Relaxed structures: P63/mmc MoTe2(0001) on R-3m Ba3P2O8(0001)

7 cells of MoTe2(0001) on 3 of Ba3P2O8(0001), with [5-4-10] along [10-10]; the film is strained by +2.9% and +2.9% in the plane and −1.8% along its normal. The learned potential PET-MAD placed the film on the substrate, for up to three pairs of terminations. DFT then relaxed up to 6 Å on each side of the interface, with the rest of the substrate held and the rest of the film rigid, and the same atoms of each slab alone.

The interface (27 Ba, 28 Mo, 72 O, 18 P and 56 Te atoms), relaxed in r2SCAN+rVV10:
201
Lattice="0 9.6562 0 -8.3626 -4.8281 0 0 0 60.48" pbc="T T F"
Ba -5.574 -0.001 6.948
Ba -8.362 4.827 6.948
Ba -2.787 4.827 6.948
O -6.828 -2.487 7.382
O -2.795 0.162 7.375
O -7.106 2.331 7.383
O -4.04 2.342 7.382
O -1.531 2.331 7.383
O -5.583 4.99 7.375
O -0.008 4.99 7.375
O -4.319 7.159 7.383
O -1.253 7.17 7.382
P -5.577 -3.219 7.918
P -2.789 1.609 7.918
P -0.002 6.437 7.918
Ba -2.787 -1.606 9.419
Ba -5.574 3.222 9.419
Ba 0.001 3.222 9.419
O -5.574 -0.002 9.473
O -2.79 1.602 9.461
O -2.787 4.827 9.473
O -5.578 6.43 9.461
O -0.003 6.43 9.461
O 0.001 9.655 9.473
P -5.575 0 11.013
P 0 0 11.013
P -2.787 4.828 11.013
O -6.835 -0.727 11.535
O -4.315 -0.727 11.535
O -1.26 -0.727 11.535
O -5.575 1.455 11.535
O 0 1.455 11.535
O -7.103 4.101 11.535
O -4.047 4.101 11.535
O -1.528 4.101 11.535
O -2.788 6.283 11.535
Ba -5.575 -3.219 12.075
Ba -2.788 1.609 12.075
Ba 0 6.438 12.075
Ba -2.788 -1.609 13.801
Ba -5.575 3.219 13.801
Ba 0 3.219 13.801
O -7.103 -4.101 14.341
O -5.575 -1.455 14.341
O -6.835 0.727 14.341
O -4.315 0.727 14.341
O -1.26 0.727 14.341
O -2.788 3.373 14.341
O -4.047 5.556 14.341
O -1.528 5.556 14.341
O 0 8.201 14.341
P -5.575 0 14.871
P 0 0 14.871
P -2.788 4.828 14.871
Ba -5.575 -3.219 16.422
O -2.788 -1.609 16.438
O -5.575 0 16.405
O 0 0 16.405
Ba -2.788 1.609 16.422
O -5.575 3.219 16.438
O 0 3.219 16.438
O -2.788 4.828 16.405
Ba 0 6.438 16.422
P -2.788 -1.609 17.972
P -5.575 3.219 17.972
P 0 3.219 17.972
O -7.103 -2.337 18.502
O -4.047 -2.337 18.502
O -2.788 -0.155 18.502
O -6.835 2.491 18.502
O -4.315 2.491 18.502
O -1.26 2.491 18.502
O -5.575 4.673 18.502
O 0 4.673 18.502
O -1.528 7.319 18.502
Ba -5.575 0 19.042
Ba 0 0 19.042
Ba -2.788 4.828 19.042
Ba -5.575 -3.219 20.768
Ba -2.788 1.609 20.768
Ba 0 6.438 20.768
O -7.1 -0.881 21.31
O -4.052 -0.879 21.285
O -1.523 -0.879 21.286
O -5.574 1.76 21.308
O -0.001 1.761 21.307
O -6.839 3.947 21.306
O -4.313 3.948 21.304
O -1.263 3.949 21.31
O -2.788 6.587 21.285
P -2.788 -1.609 21.797
P -5.575 3.219 21.826
P -0.001 3.219 21.83
O -2.788 -1.61 23.334
Ba -8.348 -4.816 23.428
O -5.597 -3.228 23.41
Ba -5.584 0.003 23.433
O -8.332 1.595 23.398
O -2.796 1.631 23.407
O -5.574 3.223 23.366
O -0.002 3.215 23.37
Ba -2.796 4.815 23.428
P -8.356 1.602 24.942
P -5.582 -3.219 24.955
P -2.789 1.617 24.951
O -6.834 -3.943 25.506
O -5.578 -1.766 25.483
O -7.109 0.878 25.503
O -4.043 0.887 25.487
O -1.529 0.888 25.474
O -8.359 3.056 25.47
O -2.788 3.063 25.502
O -4.322 5.712 25.482
O -1.259 5.711 25.463
Ba -2.776 8.047 25.824
Ba -5.581 3.218 25.898
Ba -0.009 3.22 25.907
Te -5.476 1.113 29.244
Te -1.887 1.806 29.237
Te -7.854 3.885 29.237
Te -0.688 5.264 29.244
Te -6.655 -2.335 29.255
Te -3.087 -1.639 29.333
Te -4.263 4.565 29.254
Mo -5.096 -0.94 31.026
Mo -1.465 -0.244 31.018
Mo -7.461 1.814 31.005
Mo -3.876 2.488 31.007
Mo -0.294 3.187 31.007
Mo -6.261 5.252 31.009
Mo -2.673 5.923 31.023
Te -6.673 -2.337 32.771
Te -3.077 -1.637 32.77
Te -5.476 1.129 32.772
Te -1.884 1.816 32.769
Te -7.849 3.879 32.771
Te -4.274 4.556 32.77
Te -0.679 5.254 32.77
Te -5.066 -0.952 36.17
Te -1.482 -0.263 36.17
Te -7.455 1.807 36.17
Te -3.871 2.496 36.17
Te -0.287 3.186 36.17
Te -6.26 5.255 36.17
Te -2.676 5.945 36.17
Mo -6.659 -2.332 37.936
Mo -3.075 -1.642 37.936
Mo -5.464 1.117 37.936
Mo -1.88 1.806 37.936
Mo -7.854 3.876 37.936
Mo -4.269 4.565 37.936
Mo -0.685 5.255 37.936
Te -5.065 -0.952 39.702
Te -1.481 -0.263 39.702
Te -7.454 1.807 39.702
Te -3.87 2.496 39.702
Te -0.286 3.186 39.702
Te -6.26 5.255 39.702
Te -2.676 5.945 39.702
Te -6.657 -2.33 43.157
Te -3.073 -1.641 43.157
Te -5.462 1.118 43.157
Te -1.878 1.808 43.157
Te -7.851 3.877 43.157
Te -4.267 4.567 43.157
Te -0.683 5.257 43.157
Mo -5.063 -0.95 44.922
Mo -1.479 -0.26 44.922
Mo -7.452 1.809 44.922
Mo -3.868 2.499 44.922
Mo -0.284 3.188 44.922
Mo -6.257 5.257 44.922
Mo -2.673 5.947 44.922
Te -6.655 -2.33 46.688
Te -3.071 -1.64 46.688
Te -5.46 1.119 46.688
Te -1.877 1.809 46.688
Te -7.85 3.878 46.688
Te -4.266 4.568 46.688
Te -0.682 5.257 46.688
Te -5.066 -0.943 50.051
Te -1.482 -0.253 50.051
Te -7.455 1.816 50.051
Te -3.871 2.506 50.051
Te -0.287 3.196 50.051
Te -6.261 5.265 50.051
Te -2.676 5.955 50.051
Mo -6.66 -2.321 51.811
Mo -3.076 -1.632 51.811
Mo -5.465 1.127 51.811
Mo -1.881 1.817 51.811
Mo -7.854 3.886 51.811
Mo -4.27 4.576 51.811
Mo -0.686 5.266 51.811
Te -5.065 -0.944 53.571
Te -1.481 -0.254 53.571
Te -7.454 1.815 53.571
Te -3.87 2.505 53.571
Te -0.286 3.195 53.571
Te -6.26 5.264 53.571
Te -2.676 5.954 53.571

The strained slab of P63/mmc MoTe2(0001) alone (28 Mo and 56 Te atoms), relaxed in r2SCAN+rVV10:
84
Lattice="0 9.6562 0 -8.3626 -4.8281 0 0 0 38.4" pbc="T T F"
Te -6.668 -2.333 7.053
Te -3.084 -1.644 7.053
Te -5.474 1.116 7.053
Te -1.89 1.805 7.053
Te -7.864 3.875 7.053
Te -4.279 4.564 7.053
Te -0.695 5.255 7.053
Mo -5.078 -0.951 8.812
Mo -1.494 -0.262 8.812
Mo -7.467 1.808 8.812
Mo -3.883 2.497 8.812
Mo -0.299 3.187 8.812
Mo -6.272 5.257 8.812
Mo -2.688 5.946 8.812
Te -6.67 -2.331 10.573
Te -3.085 -1.642 10.572
Te -5.475 1.117 10.572
Te -1.891 1.807 10.572
Te -7.864 3.876 10.572
Te -4.28 4.566 10.572
Te -0.696 5.256 10.573
Te -5.075 -0.95 13.946
Te -1.491 -0.26 13.946
Te -7.464 1.809 13.946
Te -3.881 2.499 13.946
Te -0.296 3.189 13.946
Te -6.27 5.258 13.946
Te -2.686 5.948 13.946
Mo -6.668 -2.329 15.712
Mo -3.084 -1.64 15.712
Mo -5.474 1.119 15.712
Mo -1.89 1.809 15.712
Mo -7.863 3.878 15.712
Mo -4.279 4.568 15.712
Mo -0.695 5.258 15.712
Te -5.074 -0.95 17.478
Te -1.49 -0.26 17.478
Te -7.464 1.809 17.478
Te -3.88 2.499 17.478
Te -0.296 3.189 17.478
Te -6.269 5.258 17.478
Te -2.685 5.948 17.478
Te -6.666 -2.328 20.933
Te -3.082 -1.638 20.933
Te -5.471 1.121 20.933
Te -1.887 1.811 20.933
Te -7.861 3.88 20.933
Te -4.277 4.569 20.933
Te -0.693 5.259 20.933
Mo -5.072 -0.947 22.698
Mo -1.488 -0.258 22.698
Mo -7.461 1.812 22.698
Mo -3.877 2.501 22.698
Mo -0.294 3.191 22.698
Mo -6.267 5.26 22.698
Mo -2.683 5.95 22.698
Te -6.665 -2.327 24.464
Te -3.081 -1.637 24.464
Te -5.47 1.122 24.464
Te -1.886 1.811 24.464
Te -7.859 3.881 24.464
Te -4.275 4.57 24.464
Te -0.691 5.26 24.464
Te -5.075 -0.94 27.827
Te -1.491 -0.251 27.827
Te -7.465 1.819 27.827
Te -3.881 2.508 27.827
Te -0.297 3.198 27.827
Te -6.27 5.267 27.827
Te -2.686 5.957 27.827
Mo -6.669 -2.319 29.587
Mo -3.085 -1.629 29.587
Mo -5.474 1.13 29.587
Mo -1.891 1.82 29.587
Mo -7.864 3.889 29.587
Mo -4.28 4.579 29.587
Mo -0.696 5.268 29.587
Te -5.074 -0.941 31.347
Te -1.491 -0.251 31.347
Te -7.464 1.818 31.347
Te -3.88 2.508 31.347
Te -0.296 3.197 31.347
Te -6.269 5.266 31.347
Te -2.685 5.956 31.347
